Relaxed structures from a DFT study of Co at the coincidence interface of Ru(0001) with Ta-terminated WC-type TaN(0001)

They can include metastable forms and reference structures, such as a clean host or a free molecule. Learned potentials proposed many of the starting structures, and made any amorphous part.

A slab (CoN39Ru95Ta52, net moment 0.7 μB), relaxed in r2SCAN with the first 42 atoms held:
187
Lattice="10.8172 0 0 -5.4086 9.368 0 0 0 34.49" pbc="T T F"
N 2.883 0.714 13.628
N 8.751 2.142 13.628
N 0.848 2.871 13.631
N 4.58 6.51 13.628
N -3.352 7.194 13.631
N 2.492 8.67 13.631
N 5.404 9.367 13.605
N 5.805 1.44 13.663
N 3.747 3.616 13.663
N 6.661 4.31 13.663
N -1.231 5.018 13.668
N 1.672 5.795 13.668
N -0.453 7.921 13.668
Ta 4.495 0.215 15.116
Ta 7.492 1 15.118
Ta -0.374 1.65 15.082
Ta 2.523 2.375 15.118
Ta 5.404 3.122 15.115
Ta 8.376 3.787 15.116
Ta 0.52 4.523 15.118
Ta 3.342 5.363 15.116
Ta 6.198 5.991 15.118
Ta -1.757 6.651 15.118
Ta 1.225 7.56 15.118
Ta 4.16 8.221 15.082
Ta -3.798 8.863 15.082
Ru 4.09 2.314 17.349
Ru 6.762 2.387 17.349
Ru 5.362 4.665 17.349
Ru 2.726 0.024 17.378
Ru 1.235 2.34 17.374
Ru 9.427 2.351 17.378
Ru 2.607 4.584 17.386
Ru -2.748 4.813 17.386
Ru 4.06 6.991 17.378
Ru -4.005 7.124 17.374
Ru 0.128 9.337 17.386
Ru 2.757 9.27 17.374
Ru 5.404 9.367 17.368
Ru -0.106 4.707 17.526
Ru 1.378 6.925 17.526
Ru -1.285 7.102 17.526
Ta 4.573 0.239 6.505
Ta 7.484 0.96 6.504
Ta -0.42 1.682 6.5
Ta 2.493 2.402 6.504
Ta 5.405 3.122 6.507
Ta 8.317 3.843 6.505
Ta 0.412 4.564 6.506
Ta 3.324 5.283 6.505
Ta 6.237 6.003 6.504
Ta -1.667 6.724 6.506
Ta 1.243 7.445 6.506
Ta 4.156 8.165 6.5
Ta -3.747 8.886 6.5
N 10.813 -0.001 7.963
N 2.909 0.721 7.968
N 5.819 1.441 7.972
N 8.732 2.161 7.968
N 0.829 2.884 7.968
N 3.742 3.603 7.972
N 6.653 4.322 7.972
N -1.252 5.043 7.972
N 1.66 5.765 7.972
N 4.573 6.484 7.968
N -3.331 7.203 7.968
N -0.421 7.926 7.972
N 2.49 8.647 7.968
Ta 4.571 0.239 9.365
Ta 7.483 0.96 9.362
Ta -0.419 1.681 9.356
Ta 2.493 2.403 9.362
Ta 5.405 3.122 9.367
Ta 8.318 3.841 9.365
Ta 0.413 4.564 9.366
Ta 3.325 5.285 9.365
Ta 6.238 6.003 9.362
Ta -1.668 6.723 9.366
Ta 1.242 7.446 9.366
Ta 4.156 8.167 9.356
Ta -3.748 8.886 9.356
N 10.813 -0.001 10.786
N 2.908 0.721 10.797
N 5.817 1.44 10.806
N 8.732 2.16 10.797
N 0.832 2.886 10.798
N 3.742 3.606 10.806
N 6.655 4.32 10.806
N -1.249 5.042 10.807
N 1.66 5.768 10.807
N 4.574 6.484 10.797
N -3.33 7.2 10.798
N -0.423 7.924 10.807
N 2.486 8.648 10.798
Ta 4.564 0.237 12.241
Ta 7.479 0.96 12.236
Ta -0.416 1.681 12.221
Ta 2.495 2.406 12.236
Ta 5.404 3.122 12.245
Ta 8.324 3.837 12.241
Ta 0.42 4.567 12.245
Ta 3.326 5.293 12.241
Ta 6.24 6 12.236
Ta -1.669 6.717 12.245
Ta 1.237 7.451 12.246
Ta 4.154 8.169 12.221
Ta -3.75 8.883 12.221
Ru 1.349 0.782 19.506
Ru 4.094 0.778 19.526
Ru 6.778 0.801 19.54
Ru 9.456 0.782 19.5
Ru -0.03 3.121 19.547
Ru 2.706 3.091 19.536
Ru 5.401 3.123 19.515
Ru 8.089 3.162 19.525
Ru 4.025 5.43 19.531
Ru 6.725 5.476 19.535
Ru -2.7 7.829 19.547
Ru 2.712 7.787 19.548
Ru 5.402 7.803 19.501
Ru 1.34 5.42 19.597
Ru -1.394 5.492 19.598
Ru 0.036 7.824 19.596
Ru 2.704 0.01 21.64
Ru 8.116 0.001 21.64
Ru 10.811 -0.001 21.621
Ru 1.342 2.334 21.639
Ru 6.755 2.349 21.642
Ru 9.448 2.339 21.639
Ru 5.397 4.68 21.641
Ru 4.059 7.018 21.64
Ru 6.75 7.035 21.638
Ru 5.414 0.014 21.653
Ru 4.056 2.337 21.651
Ru -0.018 4.677 21.677
Ru 2.704 4.662 21.652
Ru 8.087 4.686 21.652
Ru -1.357 7.04 21.677
Ru 1.359 7.018 21.675
Ru 1.344 0.779 23.796
Ru 4.052 0.792 23.798
Ru 6.757 0.784 23.805
Ru 9.461 0.782 23.795
Ru -0.009 3.12 23.801
Ru 2.707 3.114 23.799
Ru 5.392 3.118 23.79
Ru 8.107 3.127 23.803
Ru -1.364 5.465 23.806
Ru 1.346 5.462 23.806
Ru 4.047 5.464 23.802
Ru 6.751 5.469 23.805
Ru -2.715 7.811 23.802
Ru -0.005 7.811 23.806
Ru 2.702 7.809 23.799
Ru 5.4 7.81 23.795
Ru 2.7 0.013 25.936
Ru 5.397 0.013 25.937
Ru 8.106 0 25.936
Ru 10.811 0.002 25.937
Ru 1.353 2.34 25.934
Co 4.051 2.344 25.921
Ru 6.741 2.341 25.936
Ru 9.456 2.341 25.942
Ru -0.01 4.684 25.946
Ru 2.706 4.675 25.936
Ru 5.395 4.675 25.935
Ru 8.105 4.684 25.943
Ru -1.361 7.026 25.946
Ru 1.346 7.026 25.946
Ru 4.051 7.025 25.937
Ru 6.753 7.028 25.942
Ru 1.34 0.778 27.971
Ru 4.052 0.802 27.966
Ru 6.759 0.778 27.973
Ru 9.458 0.774 27.984
Ru -0.005 3.122 27.98
Ru 2.713 3.116 27.965
Ru 5.385 3.114 27.967
Ru 8.101 3.122 27.983
Ru -1.361 5.466 27.988
Ru 1.349 5.46 27.98
Ru 4.051 5.47 27.972
Ru 6.754 5.463 27.984
Ru -2.709 7.812 27.981
Ru -0.005 7.812 27.981
Ru 2.704 7.81 27.983
Ru 5.397 7.81 27.984

A slab (CoN39Ru96Ta52, net moment 1.1 μB), relaxed in r2SCAN with the first 42 atoms held:
188
Lattice="10.8172 0 0 -5.4086 9.368 0 0 0 34.49" pbc="T T F"
N 2.883 0.714 13.628
N 8.751 2.142 13.628
N 0.848 2.871 13.631
N 4.58 6.51 13.628
N -3.352 7.194 13.631
N 2.492 8.67 13.631
N 5.404 9.367 13.605
N 5.805 1.44 13.663
N 3.747 3.616 13.663
N 6.661 4.31 13.663
N -1.231 5.018 13.668
N 1.672 5.795 13.668
N -0.453 7.921 13.668
Ta 4.495 0.215 15.116
Ta 7.492 1 15.118
Ta -0.374 1.65 15.082
Ta 2.523 2.375 15.118
Ta 5.404 3.122 15.115
Ta 8.376 3.787 15.116
Ta 0.52 4.523 15.118
Ta 3.342 5.363 15.116
Ta 6.198 5.991 15.118
Ta -1.757 6.651 15.118
Ta 1.225 7.56 15.118
Ta 4.16 8.221 15.082
Ta -3.798 8.863 15.082
Ru 4.09 2.314 17.349
Ru 6.762 2.387 17.349
Ru 5.362 4.665 17.349
Ru 2.726 0.024 17.378
Ru 1.235 2.34 17.374
Ru 9.427 2.351 17.378
Ru 2.607 4.584 17.386
Ru -2.748 4.813 17.386
Ru 4.06 6.991 17.378
Ru -4.005 7.124 17.374
Ru 0.128 9.337 17.386
Ru 2.757 9.27 17.374
Ru 5.404 9.367 17.368
Ru -0.106 4.707 17.526
Ru 1.378 6.925 17.526
Ru -1.285 7.102 17.526
Co 10.813 0 4.703
Ta 4.582 0.244 6.507
Ta 7.492 0.958 6.496
Ta -0.428 1.707 6.49
Ta 2.487 2.396 6.496
Ta 5.404 3.122 6.504
Ta 8.308 3.849 6.507
Ta 0.411 4.568 6.508
Ta 3.323 5.273 6.506
Ta 6.235 6.012 6.496
Ta -1.663 6.723 6.508
Ta 1.24 7.442 6.508
Ta 4.138 8.147 6.49
Ta -3.723 8.88 6.49
N 10.813 -0.001 7.95
N 2.921 0.729 7.969
N 5.824 1.441 7.964
N 8.719 2.168 7.97
N 0.837 2.893 7.971
N 3.739 3.599 7.964
N 6.65 4.326 7.964
N -1.253 5.045 7.973
N 1.659 5.763 7.973
N 4.574 6.469 7.969
N -3.327 7.192 7.971
N -0.419 7.925 7.973
N 2.478 8.649 7.971
Ta 4.571 0.24 9.366
Ta 7.483 0.961 9.361
Ta -0.419 1.681 9.355
Ta 2.494 2.403 9.361
Ta 5.404 3.122 9.365
Ta 8.317 3.842 9.366
Ta 0.413 4.564 9.368
Ta 3.325 5.285 9.366
Ta 6.237 6.002 9.361
Ta -1.669 6.724 9.368
Ta 1.243 7.447 9.368
Ta 4.156 8.167 9.355
Ta -3.749 8.886 9.355
N 10.813 -0.001 10.783
N 2.908 0.722 10.798
N 5.818 1.441 10.806
N 8.731 2.161 10.798
N 0.832 2.886 10.799
N 3.742 3.605 10.806
N 6.654 4.32 10.806
N -1.249 5.042 10.809
N 1.661 5.768 10.809
N 4.574 6.484 10.798
N -3.331 7.2 10.799
N -0.423 7.925 10.809
N 2.487 8.648 10.799
Ta 4.564 0.237 12.241
Ta 7.479 0.96 12.236
Ta -0.416 1.681 12.22
Ta 2.495 2.406 12.236
Ta 5.404 3.122 12.245
Ta 8.323 3.837 12.241
Ta 0.42 4.567 12.246
Ta 3.327 5.293 12.241
Ta 6.24 6 12.236
Ta -1.669 6.717 12.246
Ta 1.237 7.451 12.246
Ta 4.154 8.169 12.22
Ta -3.75 8.883 12.22
Ru 1.349 0.782 19.501
Ru 4.094 0.776 19.524
Ru 6.78 0.801 19.535
Ru 9.456 0.782 19.501
Ru -0.03 3.121 19.549
Ru 2.703 3.091 19.535
Ru 5.402 3.123 19.513
Ru 8.09 3.162 19.525
Ru 4.024 5.43 19.525
Ru 6.725 5.476 19.535
Ru -2.7 7.829 19.548
Ru 2.712 7.787 19.548
Ru 5.402 7.803 19.501
Ru 1.34 5.42 19.598
Ru -1.394 5.492 19.597
Ru 0.035 7.823 19.597
Ru 2.702 0.01 21.641
Ru 8.117 0.001 21.64
Ru 10.811 -0.001 21.621
Ru 1.342 2.332 21.64
Ru 4.055 2.337 21.641
Ru 6.755 2.347 21.641
Ru 9.448 2.339 21.641
Ru 5.397 4.681 21.641
Ru 4.058 7.017 21.64
Ru 6.75 7.034 21.64
Ru 5.416 0.015 21.653
Ru -0.018 4.677 21.678
Ru 2.706 4.664 21.653
Ru 8.087 4.686 21.653
Ru -1.357 7.04 21.678
Ru 1.358 7.018 21.677
Ru 1.343 0.779 23.798
Ru 4.051 0.78 23.805
Ru 6.758 0.783 23.807
Ru 9.461 0.781 23.799
Ru -0.009 3.118 23.802
Ru 2.696 3.119 23.807
Ru 5.401 3.123 23.796
Ru 8.105 3.126 23.805
Ru -1.364 5.465 23.807
Ru 1.347 5.461 23.807
Ru 4.047 5.464 23.805
Ru 6.749 5.468 23.807
Ru -2.716 7.811 23.802
Ru -0.005 7.811 23.807
Ru 2.702 7.809 23.802
Ru 5.399 7.81 23.798
Ru 2.695 0.002 25.942
Ru 5.4 0.002 25.942
Ru 8.107 -0.001 25.941
Ru 10.809 0 25.942
Ru 1.342 2.341 25.941
Ru 4.049 2.344 25.942
Ru 6.75 2.342 25.942
Ru 9.456 2.34 25.942
Ru -0.009 4.683 25.945
Ru 2.698 4.683 25.942
Ru 5.401 4.683 25.942
Ru 8.103 4.683 25.942
Ru -1.362 7.027 25.945
Ru 1.346 7.026 25.945
Ru 4.05 7.026 25.942
Ru 6.752 7.029 25.941
Ru 1.345 0.782 27.987
Ru 4.051 0.785 27.988
Ru 6.752 0.781 27.989
Ru 9.457 0.781 27.987
Ru -0.01 3.124 27.986
Ru 2.696 3.125 27.989
Ru 5.401 3.124 27.99
Ru 8.102 3.123 27.988
Ru -1.362 5.466 27.986
Ru 1.345 5.463 27.986
Ru 4.051 5.462 27.988
Ru 6.755 5.464 27.989
Ru -2.711 7.809 27.986
Ru -0.005 7.809 27.986
Ru 2.697 7.806 27.986
Ru 5.402 7.806 27.987
